Relaxed surfaces of DyNiGe2 (Immm)

Miller indices refer to the conventional cell with roughly a = 4.2 Å, b = 8.9 Å, c = 15.7 Å. A slab's termination, or an adsorbate's site, needn't be the most stable one. Unless it was free, the lattice is the bulk crystal's, which may come from another functional.

A (105) slab (12 Dy, 24 Ge and 12 Ni atoms), relaxed in RPBE:
48
Lattice="8.6103 0 0 -4.3052 13.2711 0 0 0 21.6953" pbc="T T F"
Ge -1.354 11.851 7.995
Ge 1.353 11.85 7.994
Ni 2.166 3.508 8.122
Ni 6.444 3.508 8.122
Ge 4.305 8.788 8.103
Dy 4.305 1.301 8.156
Ge 1.3 1.36 8.258
Ge 7.311 1.36 8.258
Ge 4.305 4.386 8.25
Ge 0 8.835 8.338
Dy 4.305 11.813 8.253
Ge 0 4.302 8.484
Dy 2.258 6.58 8.635
Dy 6.353 6.579 8.636
Ni -2.173 9.709 8.933
Ni 2.173 9.709 8.933
Ni 2.173 0.056 10.091
Ni 6.437 0.055 10.091
Dy 0 11.178 10.646
Ge 4.305 5.58 10.651
Dy 2.222 3.22 10.848
Dy 6.389 3.219 10.848
Ge 0 5.613 10.796
Ge -2.961 11.221 10.813
Ge 2.961 11.221 10.813
Ge 0 0.826 10.899
Ge -1.345 8.489 10.883
Ge 1.345 8.489 10.883
Ge 4.306 0.859 11.044
Dy 4.306 8.532 11.049
Ni 2.173 6.384 11.604
Ni 6.437 6.384 11.604
Ni -2.132 10.001 12.762
Ni 2.132 10.001 12.762
Dy -2.047 13.131 13.06
Dy 2.047 13.131 13.06
Ge 0 2.137 13.212
Ge 4.305 2.053 13.445
Ge -1.3 5.079 13.438
Ge 1.3 5.079 13.437
Dy 0 7.897 13.443
Ge 4.305 10.875 13.358
Dy 4.305 5.138 13.54
Ni 2.166 2.931 13.574
Ni 6.444 2.931 13.574
Ge 0 10.922 13.592
Ge 2.952 7.86 13.702
Ge 5.659 7.859 13.701

A (105) slab with H added as an adsorbate (12 Dy, 24 Ge, 1 H and 12 Ni atoms), relaxed in RPBE with the first 28 atoms held:
49
Lattice="8.6103 0 0 -4.3052 13.2711 0 0 0 21.6953" pbc="T T F"
Ge -1.354 11.851 6.745
Ge 1.353 11.85 6.744
Dy 4.305 1.301 6.906
Ni 2.166 3.508 6.872
Ni 6.444 3.508 6.872
Ge 4.305 8.788 6.853
Ge 1.3 1.36 7.008
Ge 7.311 1.36 7.008
Ge 4.305 4.386 7
Dy 4.305 11.813 7.003
Ge 0 8.835 7.088
Ge 0 4.302 7.234
Dy 2.258 6.58 7.385
Dy 6.353 6.579 7.386
Ni -2.173 9.709 7.683
Ni 2.173 9.709 7.683
Ni 2.173 0.056 8.841
Ni 6.437 0.055 8.841
Ge 4.305 5.58 9.401
Dy 0 11.178 9.396
Ge 0 5.613 9.546
Dy 2.222 3.22 9.598
Dy 6.389 3.219 9.598
Ge -1.345 8.489 9.633
Ge 1.345 8.489 9.633
Ge -2.961 11.221 9.563
Ge 2.961 11.221 9.563
Dy 4.306 8.532 9.799
Ge -0.001 0.809 9.652
Ge 4.305 0.846 9.797
Ni 2.169 6.376 10.361
Ni 6.443 6.376 10.363
Ni -2.154 10.012 11.513
Ni 2.155 10.016 11.512
Dy -2.014 13.125 11.827
Dy 2.019 13.13 11.825
Ge 0.005 2.121 11.967
Ge 4.305 10.926 12.115
Ge 4.306 2.099 12.154
Ge -1.298 5.053 12.194
Ge 1.307 5.06 12.194
Dy 0 7.832 12.201
Ni 2.163 2.918 12.328
Ni 6.453 2.911 12.326
Dy 4.312 5.153 12.289
Ge 0 10.816 12.3
Ge 2.951 7.871 12.438
Ge 5.659 7.866 12.44
H 0 12.372 13.044

A (105) slab with H added as an adsorbate (12 Dy, 24 Ge, 1 H and 12 Ni atoms), relaxed in RPBE with the first 28 atoms held:
49
Lattice="8.6103 0 0 -4.3052 13.2711 0 0 0 21.6953" pbc="T T F"
Ge -1.354 11.851 6.745
Ge 1.353 11.85 6.744
Dy 4.305 1.301 6.906
Ni 2.166 3.508 6.872
Ni 6.444 3.508 6.872
Ge 4.305 8.788 6.853
Ge 1.3 1.36 7.008
Ge 7.311 1.36 7.008
Ge 4.305 4.386 7
Dy 4.305 11.813 7.003
Ge 0 8.835 7.088
Ge 0 4.302 7.234
Dy 2.258 6.58 7.385
Dy 6.353 6.579 7.386
Ni -2.173 9.709 7.683
Ni 2.173 9.709 7.683
Ni 2.173 0.056 8.841
Ni 6.437 0.055 8.841
Ge 4.305 5.58 9.401
Dy 0 11.178 9.396
Ge 0 5.613 9.546
Dy 2.222 3.22 9.598
Dy 6.389 3.219 9.598
Ge -1.345 8.489 9.633
Ge 1.345 8.489 9.633
Ge -2.961 11.221 9.563
Ge 2.961 11.221 9.563
Dy 4.306 8.532 9.799
Ge 0.002 0.82 9.682
Ge 4.297 0.849 9.777
Ni 2.179 6.381 10.379
Ni 6.438 6.387 10.353
Ni -2.131 10.004 11.514
Ni 2.136 10.01 11.506
Dy -2.04 13.133 11.821
Dy 2.07 13.129 11.808
Ge 0.052 2.161 12.008
Ge 4.306 2.034 12.134
Ge 1.165 5.049 12.081
Ge 4.309 10.889 12.099
Ge -1.383 5.1 12.227
Dy -0.008 7.923 12.201
Ni 6.451 2.911 12.308
Dy 4.248 5.115 12.325
Ge 0.003 10.932 12.343
Ge 5.646 7.858 12.444
Ni 2.208 3.031 12.549
Ge 2.952 7.895 12.467
H 2.902 3.874 13.669

A (105) slab with H added as an adsorbate (12 Dy, 24 Ge, 1 H and 12 Ni atoms), relaxed in RPBE with the first 28 atoms held:
49
Lattice="8.6103 0 0 -4.3052 13.2711 0 0 0 21.6953" pbc="T T F"
Ge -1.354 11.851 6.745
Ge 1.353 11.85 6.744
Dy 4.305 1.301 6.906
Ni 2.166 3.508 6.872
Ni 6.444 3.508 6.872
Ge 4.305 8.788 6.853
Ge 1.3 1.36 7.008
Ge 7.311 1.36 7.008
Ge 4.305 4.386 7
Dy 4.305 11.813 7.003
Ge 0 8.835 7.088
Ge 0 4.302 7.234
Dy 2.258 6.58 7.385
Dy 6.353 6.579 7.386
Ni -2.173 9.709 7.683
Ni 2.173 9.709 7.683
Ni 2.173 0.056 8.841
Ni 6.437 0.055 8.841
Ge 4.305 5.58 9.401
Dy 0 11.178 9.396
Ge 0 5.613 9.546
Dy 2.222 3.22 9.598
Dy 6.389 3.219 9.598
Ge -1.345 8.489 9.633
Ge 1.345 8.489 9.633
Ge -2.961 11.221 9.563
Ge 2.961 11.221 9.563
Dy 4.306 8.532 9.799
Ge -0.001 0.815 9.671
Ge 4.305 0.879 9.794
Ni 2.172 6.383 10.359
Ni 6.44 6.383 10.36
Ni -2.155 10.01 11.466
Ni 2.155 10.011 11.465
Dy -2.102 13.187 11.81
Dy 2.107 13.189 11.807
Ge 0.004 2.151 11.979
Ge 4.305 10.882 12.106
Ge 4.307 2.057 12.205
Ge -1.3 5.112 12.216
Ge 1.307 5.116 12.217
Dy 0.001 7.958 12.225
Ni 2.171 2.96 12.332
Ni 6.444 2.958 12.331
Dy 4.309 5.138 12.287
Ge 2.948 7.866 12.433
Ge 5.665 7.862 12.431
Ge 0.001 10.959 12.405
H 0 10.001 13.707

A (105) slab with H added as an adsorbate (12 Dy, 24 Ge, 1 H and 12 Ni atoms), relaxed in RPBE with the first 28 atoms held:
49
Lattice="8.6103 0 0 -4.3052 13.2711 0 0 0 21.6953" pbc="T T F"
Ge -1.354 11.851 6.745
Ge 1.353 11.85 6.744
Dy 4.305 1.301 6.906
Ni 2.166 3.508 6.872
Ni 6.444 3.508 6.872
Ge 4.305 8.788 6.853
Ge 1.3 1.36 7.008
Ge 7.311 1.36 7.008
Ge 4.305 4.386 7
Dy 4.305 11.813 7.003
Ge 0 8.835 7.088
Ge 0 4.302 7.234
Dy 2.258 6.58 7.385
Dy 6.353 6.579 7.386
Ni -2.173 9.709 7.683
Ni 2.173 9.709 7.683
Ni 2.173 0.056 8.841
Ni 6.437 0.055 8.841
Ge 4.305 5.58 9.401
Dy 0 11.178 9.396
Ge 0 5.613 9.546
Dy 2.222 3.22 9.598
Dy 6.389 3.219 9.598
Ge -1.345 8.489 9.633
Ge 1.345 8.489 9.633
Ge -2.961 11.221 9.563
Ge 2.961 11.221 9.563
Dy 4.306 8.532 9.799
Ge 0.001 0.802 9.668
Ge 4.305 0.854 9.792
Ni 2.185 6.397 10.382
Ni 6.44 6.392 10.434
Ni -2.125 10.029 11.49
Ni 2.149 9.981 11.523
Dy -2.038 13.124 11.815
Dy 2.051 13.121 11.809
Ge 0.017 2.101 11.99
Ge -1.228 4.982 12.136
Ge 4.309 10.911 12.107
Ge 4.313 2.023 12.207
Ge 1.341 5.068 12.218
Dy -0.004 7.879 12.199
Ni 2.181 2.906 12.325
Ni 6.456 2.879 12.324
Dy 4.319 5.069 12.26
Ge 5.62 7.911 12.321
Ge 0.009 10.902 12.342
Ge 2.918 7.827 12.521
H -2.133 7.594 13.675

A (105) slab with CH3 added as an adsorbate (1 C, 12 Dy, 24 Ge, 3 H and 12 Ni atoms), relaxed in RPBE with the first 28 atoms held:
52
Lattice="8.6103 0 0 -4.3052 13.2711 0 0 0 21.6953" pbc="T T F"
Ge -1.354 11.851 6.745
Ge 1.353 11.85 6.744
Dy 4.305 1.301 6.906
Ni 2.166 3.508 6.872
Ni 6.444 3.508 6.872
Ge 4.305 8.788 6.853
Ge 1.3 1.36 7.008
Ge 7.311 1.36 7.008
Ge 4.305 4.386 7
Dy 4.305 11.813 7.003
Ge 0 8.835 7.088
Ge 0 4.302 7.234
Dy 2.258 6.58 7.385
Dy 6.353 6.579 7.386
Ni -2.173 9.709 7.683
Ni 2.173 9.709 7.683
Ni 2.173 0.056 8.841
Ni 6.437 0.055 8.841
Ge 4.305 5.58 9.401
Dy 0 11.178 9.396
Ge 0 5.613 9.546
Dy 2.222 3.22 9.598
Dy 6.389 3.219 9.598
Ge -1.345 8.489 9.633
Ge 1.345 8.489 9.633
Ge -2.961 11.221 9.563
Ge 2.961 11.221 9.563
Dy 4.306 8.532 9.799
Ge -0.001 0.82 9.668
Ge 4.305 0.892 9.78
Ni 2.171 6.38 10.365
Ni 6.441 6.381 10.367
Ni -2.151 9.996 11.478
Ni 2.151 9.998 11.477
Dy -2.098 13.19 11.776
Dy 2.102 13.19 11.774
Ge 0.003 2.155 11.98
Ge 4.305 10.872 12.098
Ge 4.307 2.036 12.218
Ge -1.3 5.096 12.221
Ge 1.31 5.102 12.224
Dy 0.001 7.901 12.188
Ni 2.176 2.955 12.33
Ni 6.438 2.952 12.329
Dy 4.309 5.129 12.283
Ge 2.952 7.864 12.44
Ge 5.661 7.86 12.438
Ge -0.001 10.907 12.405
C 0 10.347 14.391
H 0.002 9.249 14.552
H -0.901 10.733 14.882
H 0.901 10.736 14.882

A (105) slab with CH3 added as an adsorbate (1 C, 12 Dy, 24 Ge, 3 H and 12 Ni atoms), relaxed in RPBE with the first 28 atoms held:
52
Lattice="8.6103 0 0 -4.3052 13.2711 0 0 0 21.6953" pbc="T T F"
Ge -1.354 11.851 6.745
Ge 1.353 11.85 6.744
Dy 4.305 1.301 6.906
Ni 2.166 3.508 6.872
Ni 6.444 3.508 6.872
Ge 4.305 8.788 6.853
Ge 1.3 1.36 7.008
Ge 7.311 1.36 7.008
Ge 4.305 4.386 7
Dy 4.305 11.813 7.003
Ge 0 8.835 7.088
Ge 0 4.302 7.234
Dy 2.258 6.58 7.385
Dy 6.353 6.579 7.386
Ni -2.173 9.709 7.683
Ni 2.173 9.709 7.683
Ni 2.173 0.056 8.841
Ni 6.437 0.055 8.841
Ge 4.305 5.58 9.401
Dy 0 11.178 9.396
Ge 0 5.613 9.546
Dy 2.222 3.22 9.598
Dy 6.389 3.219 9.598
Ge -1.345 8.489 9.633
Ge 1.345 8.489 9.633
Ge -2.961 11.221 9.563
Ge 2.961 11.221 9.563
Dy 4.306 8.532 9.799
Ge 0.005 0.823 9.692
Ge 4.295 0.85 9.768
Ni 2.182 6.38 10.382
Ni 6.432 6.387 10.351
Ni -2.129 10.004 11.515
Ni 2.138 10.016 11.504
Dy -2.042 13.131 11.816
Dy 2.075 13.134 11.803
Ge 0.071 2.188 12.013
Ge 1.119 5.019 12.023
Ge 4.295 2.045 12.075
Ge 4.312 10.9 12.094
Dy -0.004 7.923 12.196
Ni 6.451 2.909 12.305
Ge -1.421 5.12 12.252
Ge 0.006 10.936 12.345
Dy 4.208 5.107 12.375
Ge 5.647 7.853 12.439
Ge 2.953 7.907 12.466
Ni 2.225 3.079 12.662
C 3.029 3.931 14.367
H 4.095 3.732 14.607
H 2.789 4.97 14.665
H 2.45 3.29 15.05
